Relaxed structures from a DFT study of cyclo[C(CH(CH)(CH2))CCHC(CH3)(O)CCH] adsorbed on Ru(10-15)

They can include metastable forms and reference structures, such as a clean host or a free molecule. Learned potentials proposed many of the starting structures, and made any amorphous part.

A slab (C10H9ORu100), relaxed in rev-vdW-DF2 with the first 50 atoms held:
120
Lattice="14.2115 0 0 -6.4626 11.9131 0 0 0 25" pbc="T T F"
Ru 7.378 0.919 6
Ru 6.086 3.301 6
Ru 4.793 5.684 6
Ru 3.501 8.067 6
Ru 2.208 10.449 6
Ru 0.273 0.148 6.134
Ru -1.02 2.53 6.134
Ru -2.312 4.913 6.134
Ru -3.605 7.296 6.134
Ru -4.897 9.678 6.134
Ru 4.793 1.058 6.803
Ru 3.501 3.441 6.803
Ru 2.208 5.824 6.803
Ru 0.916 8.206 6.803
Ru -0.377 10.589 6.803
Ru 11.899 0.287 6.937
Ru 10.607 2.67 6.937
Ru 9.314 5.053 6.937
Ru 8.022 7.435 6.937
Ru 6.729 9.818 6.937
Ru 2.208 1.198 7.607
Ru 0.916 3.581 7.607
Ru -0.377 5.963 7.607
Ru -1.669 8.346 7.607
Ru -2.962 10.729 7.607
Ru 9.314 0.427 7.741
Ru 8.022 2.81 7.741
Ru 6.729 5.192 7.741
Ru 5.437 7.575 7.741
Ru 4.144 9.957 7.741
Ru -0.377 1.338 8.411
Ru -1.669 3.72 8.411
Ru -2.962 6.103 8.411
Ru -4.254 8.485 8.411
Ru -5.547 10.868 8.411
Ru 6.729 0.567 8.544
Ru 5.437 2.949 8.544
Ru 4.144 5.332 8.544
Ru 2.852 7.714 8.544
Ru 1.559 10.097 8.544
Ru 11.25 1.477 9.214
Ru 9.957 3.86 9.214
Ru 8.665 6.242 9.214
Ru 7.372 8.625 9.214
Ru 6.08 11.008 9.214
Ru 4.144 0.706 9.348
Ru 2.852 3.089 9.348
Ru 1.559 5.471 9.348
Ru 0.267 7.854 9.348
Ru -1.026 10.237 9.348
Ru 8.686 1.627 10.02
Ru 7.382 3.999 10.007
Ru 6.09 6.38 10.017
Ru 4.803 8.773 9.995
Ru 3.518 11.166 10.015
Ru 1.563 0.854 10.12
Ru 0.268 3.222 10.119
Ru -1.02 5.609 10.119
Ru -2.304 7.997 10.112
Ru -3.603 10.379 10.113
Ru 6.072 1.769 10.801
Ru 4.795 4.142 10.791
Ru 3.479 6.52 10.809
Ru 2.166 8.87 10.81
Ru 0.882 11.288 10.784
Ru 13.197 0.976 10.941
Ru 11.887 3.365 10.94
Ru 10.589 5.744 10.933
Ru 9.297 8.125 10.934
Ru 8.009 10.504 10.943
Ru 2.154 4.266 11.645
Ru 0.863 6.653 11.612
Ru 3.475 1.879 11.65
Ru 9.284 3.518 11.74
Ru 7.999 5.876 11.744
Ru 6.741 8.253 11.696
Ru -0.405 9.023 11.653
Ru -1.701 11.413 11.653
Ru 10.55 1.116 11.813
Ru 5.401 10.627 11.793
Ru -0.419 4.407 12.348
Ru -1.703 6.774 12.331
Ru -3.009 9.161 12.332
Ru -4.271 11.556 12.34
Ru 0.874 2.028 12.362
Ru 2.777 10.808 12.438
Ru 7.923 1.264 12.46
Ru 6.69 3.623 12.468
Ru 5.391 6.006 12.501
Ru 4.12 8.405 12.475
Ru 12.609 2.199 13.083
Ru 11.281 4.609 13.082
Ru 9.992 6.963 13.088
Ru 8.758 9.349 13.094
Ru 7.404 11.689 13.089
Ru 5.469 1.43 13.241
Ru 4.168 3.756 13.214
Ru 0.241 10.986 13.232
Ru 2.953 6.089 13.295
Ru 1.589 8.683 13.408
O 11.037 1.17 13.907
C 5.655 10.865 13.909
C 5.467 9.452 14.259
H 6.355 8.816 14.396
C 3.027 9.824 14.412
C 3.235 11.231 14.513
H 5.628 6.569 14.557
C 4.183 8.926 14.591
C 4.658 11.81 14.599
C 4.536 6.365 14.767
C 2.366 7.367 14.788
H 2.46 11.889 14.931
C 3.792 7.633 15.286
H 4.528 5.547 15.506
H 1.628 6.94 15.492
C 11.531 0.189 16.043
H 12.524 0.665 16.065
H 3.882 7.735 16.389
H 10.799 0.862 16.513
H 5.115 11.165 16.619

A slab (C10H9ORu100), relaxed in rev-vdW-DF2 with the first 50 atoms held:
120
Lattice="14.2115 0 0 -6.4626 11.9131 0 0 0 25" pbc="T T F"
Ru 7.378 0.919 6
Ru 6.086 3.301 6
Ru 4.793 5.684 6
Ru 3.501 8.067 6
Ru 2.208 10.449 6
Ru 0.273 0.148 6.134
Ru -1.02 2.53 6.134
Ru -2.312 4.913 6.134
Ru -3.605 7.296 6.134
Ru -4.897 9.678 6.134
Ru 4.793 1.058 6.803
Ru 3.501 3.441 6.803
Ru 2.208 5.824 6.803
Ru 0.916 8.206 6.803
Ru -0.377 10.589 6.803
Ru 11.899 0.287 6.937
Ru 10.607 2.67 6.937
Ru 9.314 5.053 6.937
Ru 8.022 7.435 6.937
Ru 6.729 9.818 6.937
Ru 2.208 1.198 7.607
Ru 0.916 3.581 7.607
Ru -0.377 5.963 7.607
Ru -1.669 8.346 7.607
Ru -2.962 10.729 7.607
Ru 9.314 0.427 7.741
Ru 8.022 2.81 7.741
Ru 6.729 5.192 7.741
Ru 5.437 7.575 7.741
Ru 4.144 9.957 7.741
Ru -0.377 1.338 8.411
Ru -1.669 3.72 8.411
Ru -2.962 6.103 8.411
Ru -4.254 8.485 8.411
Ru -5.547 10.868 8.411
Ru 6.729 0.567 8.544
Ru 5.437 2.949 8.544
Ru 4.144 5.332 8.544
Ru 2.852 7.714 8.544
Ru 1.559 10.097 8.544
Ru 11.25 1.477 9.214
Ru 9.957 3.86 9.214
Ru 8.665 6.242 9.214
Ru 7.372 8.625 9.214
Ru 6.08 11.008 9.214
Ru 4.144 0.706 9.348
Ru 2.852 3.089 9.348
Ru 1.559 5.471 9.348
Ru 0.267 7.854 9.348
Ru -1.026 10.237 9.348
Ru 8.669 1.617 10.018
Ru 7.376 3.996 10.028
Ru 6.103 6.394 10.015
Ru 4.803 8.776 10.018
Ru 3.503 11.145 10.005
Ru 1.564 0.846 10.117
Ru 0.282 3.235 10.114
Ru -1.02 5.616 10.113
Ru -2.314 7.999 10.121
Ru -3.612 10.372 10.12
Ru 6.069 1.746 10.79
Ru 4.769 4.098 10.827
Ru 3.471 6.52 10.783
Ru 2.196 8.914 10.801
Ru 0.916 11.28 10.791
Ru 13.176 0.982 10.932
Ru 11.883 3.362 10.933
Ru 10.589 5.746 10.946
Ru 9.318 8.129 10.94
Ru 8.008 10.522 10.936
Ru 3.432 1.895 11.625
Ru -0.407 9.025 11.649
Ru -1.718 11.399 11.62
Ru 10.585 1.112 11.738
Ru 9.341 3.492 11.702
Ru 2.184 4.256 11.655
Ru 0.885 6.647 11.653
Ru 5.406 10.672 11.733
Ru 7.977 5.874 11.805
Ru 6.67 8.278 11.792
Ru 0.878 2.01 12.332
Ru -0.423 4.397 12.332
Ru -1.688 6.79 12.342
Ru -4.292 11.559 12.349
Ru 5.365 6.056 12.443
Ru -3.003 9.173 12.36
Ru 8.024 1.216 12.486
Ru 4.046 8.405 12.46
Ru 2.797 10.77 12.471
Ru 6.804 3.62 12.64
Ru 12.575 2.201 13.087
Ru 11.333 4.584 13.091
Ru 9.973 6.939 13.097
Ru 8.744 9.368 13.073
Ru 7.402 11.763 13.084
Ru 5.435 1.341 13.237
Ru 2.821 6.212 13.227
Ru 1.583 8.588 13.236
Ru 0.289 10.901 13.221
Ru 4.168 3.934 13.395
C 8.178 6.217 13.921
O 7.116 8.434 13.887
C 7.055 2.112 14.193
C 7.966 4.83 14.329
H 8.093 1.727 14.48
H 8.836 4.194 14.54
C 5.507 5.221 14.456
C 5.743 6.627 14.505
C 7.183 7.178 14.596
C 6.662 4.363 14.691
H 4.981 7.335 14.861
C 4.898 2.686 15.078
H 4.667 1.598 15.259
C 6.397 2.981 15.27
H 4.22 3.222 15.769
C 7.591 7.482 16.038
H 8.594 7.937 16.056
H 6.779 2.826 16.298
H 6.872 8.179 16.493
H 7.617 6.555 16.631
